Relaxed surfaces of CsSc16Te36Hf6 (P2/m)

Miller indices refer to the conventional cell with roughly a = 7.1 Å, b = 12.2 Å, c = 22.8 Å, beta = 90.2°. A slab's termination, or an adsorbate's site, needn't be the most stable one. Unless it was free, the lattice is the bulk crystal's, which may come from another functional.

A (001) slab (2 Cs, 12 Hf, 32 Sc and 72 Te atoms), relaxed in r2SCAN+rVV10:
118
Lattice="12.2354 0 0 0 14.1589 0 0 0 39.0545" pbc="T T F"
Cs 0 0.038 8.274
Te 0 9.485 11.049
Te 0 2.439 11.079
Te 4.061 2.441 11.051
Te 8.174 2.441 11.051
Te 2.07 6.033 11.051
Te 6.118 5.984 11.054
Te 10.165 6.033 11.051
Te 4.067 9.522 11.056
Te 8.168 9.522 11.056
Te 2.095 13.094 11.08
Te 6.118 13.059 11.071
Te 10.14 13.094 11.08
Hf 6.118 1.245 12.644
Hf 6.118 8.311 12.638
Hf 2.059 1.272 12.725
Hf 10.177 1.272 12.725
Sc 4.081 4.817 12.729
Sc 8.154 4.817 12.729
Sc 0 4.868 12.655
Hf 2.047 8.331 12.688
Hf 10.189 8.331 12.688
Sc 0 11.879 12.661
Sc 4.104 11.868 12.756
Sc 8.132 11.868 12.756
Te 0 0.103 14.453
Te 4.073 0.107 14.468
Te 8.162 0.107 14.468
Te 2.028 3.615 14.455
Te 6.118 3.59 14.453
Te 10.207 3.615 14.455
Te 0 7.198 14.469
Te 4.074 7.189 14.464
Te 8.162 7.189 14.464
Te 2.031 10.683 14.457
Te 6.118 10.659 14.474
Te 10.204 10.683 14.457
Sc 6.118 1.294 16.233
Sc 0 4.782 16.216
Sc 6.118 8.357 16.239
Sc 0 11.849 16.213
Te 0 2.405 17.791
Te 4.054 2.447 17.828
Te 8.181 2.447 17.828
Te 2.053 5.981 17.82
Te 6.118 5.951 17.792
Te 10.183 5.981 17.82
Te 0 9.482 17.797
Te 4.056 9.521 17.831
Te 8.18 9.521 17.831
Te 6.118 13.035 17.784
Te 2.052 13.059 17.815
Te 10.183 13.059 17.815
Sc 0 0.073 19.523
Sc 4.109 0.073 19.523
Sc 8.127 0.073 19.523
Sc 2.003 3.612 19.527
Sc 6.118 3.612 19.527
Sc 10.233 3.612 19.527
Sc 0 7.151 19.532
Sc 4.109 7.152 19.531
Sc 8.127 7.152 19.531
Sc 2.005 10.692 19.527
Sc 6.118 10.692 19.527
Sc 10.23 10.692 19.527
Te 2.053 1.243 21.235
Te 10.183 1.243 21.235
Te 4.054 4.778 21.227
Te 8.181 4.778 21.227
Te 2.052 8.325 21.24
Te 10.183 8.325 21.24
Te 4.056 11.862 21.223
Te 8.18 11.862 21.223
Te 6.118 1.273 21.263
Te 0 4.819 21.263
Te 6.118 8.348 21.27
Te 0 11.901 21.257
Sc 0 2.442 22.839
Sc 6.118 5.93 22.821
Sc 0 9.534 22.842
Sc 6.118 13.027 22.815
Te 0 0.026 24.585
Te 4.074 0.035 24.591
Te 8.162 0.035 24.591
Te 2.028 3.61 24.6
Te 6.118 3.635 24.601
Te 10.207 3.61 24.6
Te 0 7.122 24.601
Te 4.073 7.117 24.587
Te 8.162 7.117 24.587
Te 2.031 10.701 24.597
Te 6.118 10.725 24.58
Te 10.204 10.701 24.597
Sc 4.081 2.407 26.326
Sc 8.154 2.407 26.326
Hf 2.059 5.952 26.329
Hf 10.177 5.952 26.329
Sc 4.104 9.515 26.299
Sc 8.132 9.515 26.299
Sc 0 2.357 26.4
Hf 6.118 5.98 26.41
Sc 0 9.505 26.393
Hf 2.047 13.052 26.366
Hf 6.118 13.072 26.417
Hf 10.189 13.052 26.366
Te 2.07 1.192 28.004
Te 6.118 1.24 28.001
Te 10.165 1.192 28.004
Te 0 4.786 27.976
Te 4.061 4.783 28.003
Te 8.174 4.783 28.003
Te 2.095 8.289 27.974
Te 6.118 8.324 27.983
Te 10.14 8.289 27.974
Te 0 11.899 28.006
Te 4.067 11.861 27.998
Te 8.168 11.861 27.998
Cs 0 7.186 30.781

A (100) slab (2 Cs, 12 Hf, 32 Sc and 72 Te atoms), relaxed in r2SCAN+rVV10 with the first 69 atoms held:
118
Lattice="12.2354 0 0 0 22.6746 0 0 0 32.8403" pbc="T T F"
Te 2.094 14.206 12.82
Te 10.142 14.206 12.82
Sc 6.118 3.259 12.935
Hf 2.063 6.786 12.934
Hf 10.172 6.786 12.934
Hf 6.118 6.871 12.893
Te 6.118 14.172 12.862
Te 2.054 20.938 12.878
Te 6.118 20.907 12.908
Te 10.182 20.938 12.878
Sc 0 15.795 13.996
Sc 4.106 15.863 14.049
Sc 8.13 15.863 14.049
Te 0 1.703 14.051
Te 4.054 1.668 14.09
Te 8.181 1.668 14.09
Te 0 8.414 14.109
Te 4.064 8.452 14.106
Te 8.172 8.452 14.106
Sc 0 19.339 14.076
Te 6.118 5.028 15.233
Te 2.035 17.576 15.237
Te 10.201 17.576 15.237
Te 2.035 5.03 15.269
Te 10.201 5.03 15.269
Te 6.118 17.578 15.273
Sc 2.005 22.641 15.253
Sc 6.118 22.641 15.253
Sc 10.23 22.641 15.253
Sc 0 3.268 16.43
Te 0 14.192 16.397
Te 4.064 14.154 16.401
Te 8.172 14.154 16.401
Te 4.054 20.938 16.416
Te 8.181 20.938 16.416
Sc 4.106 6.744 16.457
Sc 8.13 6.744 16.457
Sc 0 6.812 16.51
Te 0 20.904 16.456
Te 2.054 1.669 17.628
Te 6.118 1.699 17.598
Te 10.182 1.669 17.628
Te 6.118 8.435 17.644
Hf 6.118 15.735 17.613
Hf 2.063 15.82 17.572
Hf 10.172 15.82 17.572
Sc 6.118 19.347 17.571
Te 2.094 8.4 17.686
Te 10.142 8.4 17.686
Te 0 17.57 18.728
Te 4.078 17.568 18.745
Te 8.158 17.568 18.745
Te 4.078 5.016 18.841
Te 8.158 5.016 18.841
Cs 0 11.292 18.793
Sc 0 22.629 18.793
Sc 4.109 22.629 18.793
Sc 8.127 22.629 18.793
Te 0 5.014 18.858
Te 6.118 14.149 19.942
Te 2.094 14.184 19.899
Te 10.142 14.184 19.899
Sc 6.118 3.237 20.015
Hf 2.063 6.764 20.014
Hf 6.118 6.849 19.972
Hf 10.172 6.764 20.014
Te 2.054 20.915 19.958
Te 6.118 20.885 19.988
Te 10.182 20.915 19.958
Te 1.94 4.897 8.163
Te 10.295 4.897 8.163
Te 4.102 14.762 9.045
Te 8.133 14.762 9.045
Te 0 15.164 8.992
Sc 0 6.524 9.523
Sc 0 3.127 9.617
Sc 3.741 6.461 9.592
Sc 8.494 6.461 9.592
Te 6.118 7.928 10.109
Te 2.033 1.286 10.245
Te 10.202 1.286 10.245
Te 6.118 1.652 10.525
Te 1.996 8.384 10.507
Te 10.24 8.384 10.507
Hf 6.118 15.834 10.695
Hf 2.175 15.892 10.652
Hf 10.061 15.892 10.652
Cs 0 11.708 10.837
Te 0 17.672 11.702
Te 4.114 17.688 11.705
Te 8.122 17.688 11.705
Sc 0 0.034 11.797
Sc 4.164 0.035 11.831
Sc 8.072 0.035 11.831
Te 0 4.948 11.887
Te 4.02 4.947 11.868
Te 8.215 4.947 11.868
Sc 0 15.874 20.978
Sc 4.066 15.937 21.035
Sc 8.169 15.937 21.035
Te 0 1.626 21.228
Te 4.001 1.638 21.202
Te 8.235 1.638 21.202
Te 4 8.168 21.316
Te 8.235 8.168 21.316
Sc 0 19.26 21.344
Te 0 7.568 21.702
Te 6.118 4.914 22.14
Sc 1.959 22.501 22.231
Sc 10.277 22.501 22.231
Sc 6.118 0.061 22.279
Te 2 17.424 22.342
Te 10.236 17.424 22.342
Sc 6.118 19.525 22.642
Te 6.118 16.747 22.905
Te 0 20.975 23.625
Te 4.131 21.144 23.652
Te 8.105 21.144 23.652

A (100) slab (3 Cs, 18 Hf, 48 Sc and 108 Te atoms), relaxed in r2SCAN+rVV10 with the first 68 atoms held:
177
Lattice="12.2354 0 0 0 22.6746 0 0 0 39.9197" pbc="T T F"
Sc 0 3.268 16.43
Te 0 14.192 16.397
Te 4.064 14.154 16.401
Te 8.172 14.154 16.401
Te 4.054 20.938 16.416
Te 8.181 20.938 16.416
Sc 4.106 6.744 16.457
Sc 8.13 6.744 16.457
Sc 0 6.812 16.51
Te 0 20.904 16.456
Te 2.054 1.669 17.628
Te 6.118 1.699 17.598
Te 10.182 1.669 17.628
Te 6.118 8.435 17.644
Hf 6.118 15.735 17.613
Hf 2.063 15.82 17.572
Hf 10.172 15.82 17.572
Sc 6.118 19.347 17.571
Te 2.094 8.4 17.686
Te 10.142 8.4 17.686
Te 0 17.57 18.728
Te 4.078 17.568 18.745
Te 8.158 17.568 18.745
Te 4.078 5.016 18.841
Te 8.158 5.016 18.841
Cs 0 11.292 18.793
Sc 0 22.629 18.793
Sc 4.109 22.629 18.793
Sc 8.127 22.629 18.793
Te 0 5.014 18.858
Te 6.118 14.149 19.942
Te 2.094 14.184 19.899
Te 10.142 14.184 19.899
Sc 6.118 3.237 20.015
Hf 2.063 6.764 20.014
Hf 6.118 6.849 19.972
Hf 10.172 6.764 20.014
Te 2.054 20.915 19.958
Te 6.118 20.885 19.988
Te 10.182 20.915 19.958
Te 0 1.68 21.13
Sc 0 15.772 21.076
Sc 4.106 15.84 21.128
Sc 8.13 15.84 21.128
Te 4.054 1.646 21.169
Te 8.181 1.646 21.169
Te 0 8.392 21.188
Te 4.064 8.43 21.185
Te 8.172 8.43 21.185
Sc 0 19.316 21.155
Te 2.035 5.008 22.349
Te 6.118 5.006 22.313
Te 10.201 5.008 22.349
Te 2.035 17.554 22.316
Te 10.201 17.554 22.316
Sc 2.005 22.618 22.333
Sc 6.118 22.618 22.333
Sc 10.23 22.618 22.333
Te 6.118 17.556 22.352
Sc 0 3.245 23.51
Sc 4.106 6.721 23.537
Sc 8.13 6.721 23.537
Te 4.064 14.132 23.48
Te 8.172 14.132 23.48
Te 0 14.17 23.477
Te 0 20.881 23.535
Te 4.054 20.916 23.496
Te 8.181 20.916 23.496
Te 1.922 4.923 8.156
Te 10.313 4.923 8.156
Te 0 15.012 9.057
Te 4.092 14.52 9.163
Te 8.144 14.52 9.163
Sc 0 3.171 9.605
Sc 3.735 6.418 9.638
Sc 8.501 6.418 9.638
Sc 0 6.549 9.56
Te 6.118 7.848 10.111
Te 2.024 1.326 10.218
Te 10.212 1.326 10.218
Te 6.118 1.715 10.502
Te 2.013 8.35 10.564
Te 10.223 8.35 10.564
Hf 2.169 15.716 10.729
Hf 10.067 15.716 10.729
Hf 6.118 15.637 10.762
Cs 0 11.603 10.878
Te 0 17.585 11.697
Te 4.117 17.573 11.671
Te 8.119 17.573 11.671
Sc 0 0.071 11.787
Sc 4.125 0.154 11.841
Sc 8.111 0.154 11.841
Te 0 4.942 11.918
Te 3.966 4.878 11.899
Te 8.269 4.878 11.899
Te 2.063 20.964 12.813
Te 6.118 21.017 12.753
Te 10.172 20.964 12.813
Sc 6.118 3.192 12.935
Hf 6.118 6.705 12.879
Te 2.07 14.052 12.92
Te 10.165 14.052 12.92
Hf 2.035 6.768 13.04
Hf 10.201 6.768 13.04
Te 6.118 14.056 12.991
Te 4.126 8.421 14.02
Te 8.11 8.421 14.02
Sc 0 15.795 14.023
Sc 0 19.351 14.023
Te 0 1.708 14.069
Te 0 8.48 14.077
Sc 4.088 15.876 14.051
Sc 8.147 15.876 14.051
Te 4.026 1.717 14.186
Te 8.21 1.717 14.186
Te 6.118 5.002 15.23
Te 2.025 17.577 15.245
Te 10.21 17.577 15.245
Sc 6.118 22.59 15.199
Te 2.043 5.02 15.293
Te 10.193 5.02 15.293
Te 6.118 17.575 15.275
Sc 2.003 22.614 15.27
Sc 10.232 22.614 15.27
Sc 0 6.784 23.567
Te 2.062 8.525 24.647
Te 10.174 8.525 24.647
Hf 2.037 15.792 24.617
Hf 10.199 15.792 24.617
Sc 6.118 19.316 24.589
Te 2.05 1.64 24.716
Te 6.118 1.611 24.749
Te 10.186 1.64 24.716
Te 6.118 8.348 24.71
Hf 6.118 15.704 24.681
Te 0 17.578 25.74
Te 4.066 17.588 25.766
Te 8.169 17.588 25.766
Te 0 5.003 25.885
Te 4.041 5.012 25.918
Te 8.195 5.012 25.918
Sc 4.055 22.628 25.89
Sc 8.18 22.628 25.89
Sc 0 22.636 25.952
Cs 0 11.004 26.71
Hf 2.113 6.905 26.868
Hf 10.123 6.905 26.868
Te 2.106 14.174 27.012
Te 6.118 14.202 27.043
Te 10.13 14.174 27.012
Te 2.044 20.789 26.964
Te 10.191 20.789 26.964
Te 6.118 20.836 27.127
Sc 6.118 3.358 27.216
Hf 6.118 6.857 27.223
Sc 0 15.875 28.014
Sc 4.056 15.984 28.085
Sc 8.179 15.984 28.085
Te 0 1.57 28.342
Te 3.994 1.633 28.301
Te 8.242 1.633 28.301
Te 3.971 8.284 28.332
Te 8.264 8.284 28.332
Sc 0 19.224 28.414
Te 0 7.602 28.577
Sc 1.978 22.405 29.261
Sc 10.257 22.405 29.261
Sc 6.118 0.052 29.363
Te 6.118 4.98 29.354
Te 1.99 17.414 29.419
Te 10.245 17.414 29.419
Sc 6.118 19.515 29.755
Te 6.118 16.742 29.977
Te 0 20.936 30.684
Te 4.132 21.144 30.762
Te 8.104 21.144 30.762

A (101) slab (2 Cs, 12 Hf, 32 Sc and 72 Te atoms), relaxed in r2SCAN+rVV10 with the first 45 atoms held:
118
Lattice="12.2354 0 0 0 23.7756 0 0 0 30.2173" pbc="T T F"
Te 2.054 23.63 12.787
Te 10.182 23.63 12.787
Te 6.118 23.667 12.767
Sc 4.106 5.047 13.181
Sc 8.13 5.047 13.181
Sc 0 5.097 13.251
Sc 0 21.646 13.389
Sc 4.109 21.646 13.389
Sc 8.127 21.646 13.389
Sc 0 14.42 13.526
Sc 4.106 14.469 13.596
Sc 8.13 14.469 13.596
Te 6.118 19.625 14.01
Te 2.054 19.663 13.99
Te 10.182 19.663 13.99
Sc 0 17.78 14.657
Te 2.094 6.262 14.847
Te 6.118 6.308 14.817
Te 10.142 6.262 14.847
Te 4.078 2.688 14.942
Te 8.158 2.688 14.942
Te 0 2.681 14.957
Te 2.035 15.752 15.241
Te 10.201 15.752 15.241
Te 4.064 12.138 15.333
Te 8.172 12.138 15.333
Te 0 12.176 15.341
Te 6.118 15.743 15.276
Sc 6.118 0.64 15.532
Te 0 22.597 16.133
Te 4.054 22.553 16.161
Te 8.181 22.553 16.161
Hf 2.063 4.007 16.582
Hf 10.172 4.007 16.582
Hf 6.118 4.1 16.567
Cs 0 8.693 16.764
Sc 2.005 20.581 16.764
Sc 6.118 20.581 16.764
Sc 10.23 20.581 16.764
Hf 2.063 13.38 16.947
Hf 10.172 13.38 16.947
Hf 6.118 13.286 16.962
Te 0 18.565 17.395
Te 4.054 18.61 17.368
Te 8.181 18.61 17.368
Te 0 5.344 7.939
Te 4.165 4.779 8.138
Te 8.07 4.779 8.138
Te 4.069 14.767 8.474
Te 8.166 14.767 8.474
Te 0 14.876 8.502
Sc 6.118 2.627 8.885
Te 4.087 0.672 8.963
Te 8.149 0.672 8.963
Te 0 0.93 9.323
Cs 0 10.934 9.549
Hf 2.019 5.714 9.848
Hf 10.217 5.714 9.848
Hf 6.118 5.796 9.964
Sc 1.967 22.81 10.107
Sc 6.118 22.8 10.091
Sc 10.268 22.81 10.107
Hf 6.118 15.237 10.305
Hf 2.079 15.326 10.323
Hf 10.157 15.326 10.323
Te 4.073 20.746 10.51
Te 8.162 20.746 10.51
Te 0 20.803 10.526
Te 4.016 7.3 11.19
Te 8.219 7.3 11.19
Te 0 7.263 11.288
Sc 6.118 18.973 11.365
Te 2.072 3.607 11.576
Te 6.118 3.558 11.612
Te 10.164 3.607 11.576
Te 0 16.83 11.801
Te 4.105 16.858 11.757
Te 8.13 16.858 11.757
Te 2.088 13.108 11.927
Te 10.147 13.108 11.927
Te 6.118 13.086 11.974
Sc 0 1.657 12.095
Te 0 5.281 18.113
Sc 6.118 16.768 18.082
Te 6.118 1.672 18.163
Te 4.064 5.272 18.172
Te 8.171 5.272 18.172
Te 1.992 1.632 18.3
Te 10.243 1.632 18.3
Te 0 14.831 18.447
Te 4.061 14.794 18.511
Te 8.175 14.794 18.511
Sc 0 23.388 18.745
Te 2.118 11.222 18.788
Te 6.118 11.195 18.767
Te 10.118 11.222 18.788
Te 6.118 21.446 19.586
Te 2.036 21.527 19.585
Te 10.199 21.527 19.585
Sc 4.046 2.975 19.973
Sc 8.189 2.975 19.973
Sc 0 3.189 20.038
Sc 4.133 19.449 20.05
Sc 8.102 19.449 20.05
Sc 0 19.473 20.082
Sc 0 12.566 20.233
Sc 4.153 12.67 20.405
Sc 8.082 12.67 20.405
Te 6.118 17.547 20.812
Sc 0 15.78 21.222
Te 2.019 17.827 21.163
Te 10.216 17.827 21.163
Te 2.078 3.665 21.743
Te 10.157 3.665 21.743
Te 6.118 2.798 21.762
Te 1.949 13.787 21.916
Te 10.287 13.787 21.916
Te 6.118 13.176 22.241

A (100) slab (2 Cs, 12 Hf, 32 Sc and 72 Te atoms), relaxed in r2SCAN+rVV10 with the first 79 atoms held:
118
Lattice="12.2354 0 0 0 22.6746 0 0 0 34.0502" pbc="T T F"
Hf 6.118 6.871 12.929
Te 2.094 14.206 12.856
Te 6.118 14.172 12.898
Te 10.142 14.206 12.856
Te 2.054 20.938 12.914
Te 6.118 20.907 12.944
Te 10.182 20.938 12.914
Sc 6.118 3.259 12.971
Hf 2.063 6.786 12.97
Hf 10.172 6.786 12.97
Sc 0 15.795 14.032
Te 0 1.703 14.086
Te 4.054 1.668 14.126
Te 8.181 1.668 14.126
Te 0 8.414 14.145
Te 4.064 8.452 14.142
Te 8.172 8.452 14.142
Sc 4.106 15.863 14.085
Sc 8.13 15.863 14.085
Sc 0 19.339 14.112
Te 2.035 5.03 15.305
Te 6.118 5.028 15.269
Te 10.201 5.03 15.305
Te 2.035 17.576 15.273
Te 6.118 17.578 15.309
Te 10.201 17.576 15.273
Sc 2.005 22.641 15.289
Sc 6.118 22.641 15.289
Sc 10.23 22.641 15.289
Te 0 14.192 16.433
Te 4.064 14.154 16.436
Te 8.172 14.154 16.436
Sc 0 3.268 16.466
Sc 4.106 6.744 16.493
Sc 8.13 6.744 16.493
Sc 0 6.812 16.546
Te 0 20.904 16.492
Te 4.054 20.938 16.452
Te 8.181 20.938 16.452
Te 6.118 1.699 17.634
Hf 6.118 15.735 17.649
Hf 2.063 15.82 17.608
Hf 10.172 15.82 17.608
Sc 6.118 19.347 17.607
Te 2.054 1.669 17.664
Te 10.182 1.669 17.664
Te 2.094 8.4 17.722
Te 6.118 8.435 17.68
Te 10.142 8.4 17.722
Cs 0 11.292 18.829
Te 0 17.57 18.764
Te 4.078 17.568 18.781
Te 8.158 17.568 18.781
Sc 0 22.629 18.829
Sc 4.109 22.629 18.829
Sc 8.127 22.629 18.829
Te 0 5.014 18.894
Te 4.078 5.016 18.877
Te 8.158 5.016 18.877
Te 2.094 14.184 19.935
Te 10.142 14.184 19.935
Hf 2.063 6.764 20.05
Hf 6.118 6.849 20.008
Hf 10.172 6.764 20.05
Te 6.118 14.149 19.978
Te 2.054 20.915 19.994
Te 6.118 20.885 20.024
Te 10.182 20.915 19.994
Sc 6.118 3.237 20.051
Sc 0 15.772 21.112
Te 4.054 1.646 21.205
Te 8.181 1.646 21.205
Te 0 1.68 21.166
Te 0 8.392 21.224
Te 4.064 8.43 21.221
Te 8.172 8.43 21.221
Sc 4.106 15.84 21.164
Sc 8.13 15.84 21.164
Sc 0 19.316 21.191
Te 6.118 5.392 7.832
Te 1.949 4.88 8.344
Te 10.287 4.88 8.344
Sc 4.153 6.404 9.453
Sc 8.082 6.404 9.453
Sc 0 3.202 9.614
Sc 0 6.555 9.589
Te 2.031 1.249 10.271
Te 10.204 1.249 10.271
Te 2.116 8.272 10.549
Te 10.12 8.272 10.549
Te 6.118 1.662 10.557
Te 6.118 8.3 10.564
Cs 0 11.415 11.603
Sc 0 0.051 11.8
Sc 4.17 0.06 11.838
Sc 8.066 0.06 11.838
Te 4.061 4.962 11.9
Te 8.174 4.962 11.9
Te 0 4.943 11.97
Te 2.094 17.699 22.25
Te 6.118 17.745 22.197
Te 10.141 17.699 22.25
Sc 1.943 22.536 22.263
Sc 6.118 22.534 22.292
Sc 10.292 22.536 22.263
Te 0 14.342 23.633
Te 0 20.954 23.581
Te 4.016 14.323 23.723
Te 8.219 14.323 23.723
Te 4.08 21.319 23.857
Te 8.155 21.319 23.857
Hf 6.118 16.109 24.446
Hf 1.993 16.223 24.546
Hf 10.242 16.223 24.546
Sc 6.118 19.474 24.515
Te 4.171 17.646 25.867
Te 8.065 17.646 25.867
Te 0 17.296 26.181

A (12-1) slab (3 Cs, 18 Hf, 48 Sc and 108 Te atoms), relaxed in r2SCAN+rVV10 with the first 98 atoms held:
177
Lattice="18.713 0 0 -5.3016 23.1327 0 0 0 32.4775" pbc="T T F"
Sc 16.043 1.532 12.48
Sc 1.742 8.477 12.609
Te 12.502 16.038 12.611
Te -4.007 19.55 12.727
Te 4.463 22.966 12.819
Te -0.448 3.384 12.856
Te 7.963 6.799 12.999
Hf 2.257 17.824 13.021
Te 10.226 10.275 13.124
Sc 11.99 1.676 13.189
Hf 16.481 8.744 13.346
Te 8.566 16.235 13.384
Te 10.745 19.695 13.439
Te 5.772 0.001 13.536
Te 14.213 3.496 13.623
Te 3.991 6.951 13.727
Te 6.208 10.417 13.816
Sc -1.77 18.009 13.779
Sc 12.971 21.589 13.845
Sc 8 1.833 13.97
Sc 16.44 5.211 14.096
Te 4.49 16.382 14.125
Sc 12.468 8.791 14.161
Te 6.707 19.849 14.213
Te 1.787 0.171 14.317
Te 10.228 3.666 14.404
Te -0.047 7.105 14.501
Te 2.132 10.565 14.556
Hf 12.931 18.055 14.594
Sc 4.01 1.991 14.751
Te 0.472 16.524 14.816
Hf 8.442 8.976 14.919
Te 2.735 20 14.941
Te 16.448 0.283 15.084
Te 6.236 3.834 15.121
Te 14.705 7.249 15.213
Te -1.803 10.762 15.329
Sc 8.956 18.322 15.332
Sc -0.043 2.135 15.46
Sc 4.387 9.166 15.674
Te -3.526 16.653 15.658
Te -1.31 20.156 15.733
Te 12.445 0.469 15.794
Te 2.186 3.968 15.895
Te 10.642 7.41 16.012
Te 12.89 10.906 16.075
Hf 4.954 18.442 16.081
Sc 0.903 22.033 16.146
Sc 14.678 2.292 16.239
Cs 2.671 13.858 16.239
Sc 4.439 5.683 16.332
Hf 0.387 9.274 16.397
Te 11.165 16.81 16.403
Te 13.413 20.306 16.465
Te 8.457 0.616 16.582
Te 16.911 4.115 16.684
Te 6.652 7.561 16.745
Te 8.868 11.063 16.82
Sc 0.955 18.55 16.804
Sc 10.686 2.449 17.017
Sc 15.099 9.394 17.146
Te 7.145 16.954 17.148
Te 9.35 20.467 17.264
Te 4.408 0.75 17.356
Te 12.908 4.301 17.393
Te 2.606 7.716 17.537
Hf -3.1 18.741 17.558
Sc 6.633 2.592 17.726
Te 4.87 11.192 17.662
Hf 11.124 9.661 17.883
Te 3.21 17.152 17.921
Te 5.388 20.612 17.977
Te 0.415 0.917 18.073
Te 8.857 4.413 18.16
Te -1.365 7.868 18.264
Sc 11.587 18.925 18.316
Te 0.851 11.334 18.353
Sc 7.615 22.505 18.382
Sc 2.644 2.75 18.507
Sc 11.083 6.128 18.633
Sc 7.111 9.708 18.699
Te -0.866 17.299 18.662
Te 1.35 20.766 18.751
Te 15.143 1.087 18.854
Te 4.872 4.583 18.941
Te 13.31 8.022 19.038
Te 15.489 11.481 19.093
Hf 7.574 18.972 19.132
Sc 17.367 2.908 19.289
Te 13.828 17.441 19.353
Hf 3.085 9.892 19.456
Te -2.621 20.917 19.478
Te 11.092 1.199 19.622
Te 0.879 4.751 19.658
Te 9.349 8.166 19.75
Te 11.553 11.679 19.866
Sc 3.599 19.239 19.869
Sc 13.314 3.051 19.997
Te 1.176 18.567 8.178
Te -2.592 18.842 8.937
Te 11.76 8.474 9.022
Te 5.685 22.235 8.997
Te 11.855 17.97 9.334
Te 1.636 22.685 9.346
Sc -0.384 20.788 9.427
Sc 3.413 17.321 9.532
Te 7.523 9.149 9.863
Te 5.703 15.905 9.914
Hf -0.507 17.504 10.227
Te -2.317 22.698 10.168
Sc 9.385 0.922 10.251
Te 11.447 2.95 10.535
Te 3.526 9.019 10.514
Te 8.167 19.12 10.454
Sc 14.21 17.564 10.79
Hf 13.598 7.824 10.879
Sc 5.213 1.112 11.008
Te 1.669 15.797 11.11
Sc 9.829 8.299 11.182
Cs 7.745 12.915 11.204
Te 7.437 3.001 11.284
Te 3.99 19.36 11.298
Te 12.491 22.771 11.257
Te 15.959 6.465 11.424
Sc 6.425 21.219 11.441
Te -0.486 9.782 11.518
Hf 10.308 17.697 11.596
Te -2.268 15.929 11.737
Sc 1.366 1.276 11.785
Sc 9.671 4.553 11.884
Hf 5.792 8.44 11.91
Te 8.527 23.05 11.926
Te 3.501 3.122 12.085
Sc 6.326 17.617 12.13
Te 0.04 19.559 12.056
Te 14.167 10.137 12.234
Te 11.86 6.474 12.471
Te 12.19 21.26 20.018
Te 9.887 17.577 20.253
Te 7.132 1.456 20.42
Te 5.29 8.159 20.42
Sc -0.971 10.182 20.367
Sc -4.269 23.056 20.509
Te 15.512 4.834 20.571
Hf -0.421 19.274 20.56
Sc 9.273 3.303 20.687
Te 7.62 11.784 20.735
Sc -0.981 6.723 20.896
Hf 13.716 10.031 20.865
Te 5.832 17.966 20.984
Te 8.102 21.266 21.078
Te 3.203 1.556 21.235
Te 1.356 8.396 21.24
Te 11.587 4.917 21.263
Te 3.688 11.962 21.348
Cs -2.406 14.843 21.26
Sc 14.212 19.416 21.306
Sc 5.445 3.479 21.454
Hf 10.447 19.889 21.598
Sc 9.842 10.146 21.686
Te 15.933 8.623 22.027
Te 1.818 18.658 21.967
Te 17.986 1.583 22.064
Sc 1.461 3.679 22.168
Hf 5.827 10.228 22.233
Te 7.657 5.018 22.327
Te -0.362 11.862 22.59
Te -2.18 18.608 22.613
Sc 16.596 3.761 22.854
Sc 5.781 7.015 23.034
Sc 1.965 10.489 22.958
Te 3.709 5.083 23.132
Te 12.21 9.649 23.129
Te 12.28 19.288 23.481
Te -0.284 5.563 23.579
Te 7.934 8.929 23.574
Te 4.145 9.178 24.304
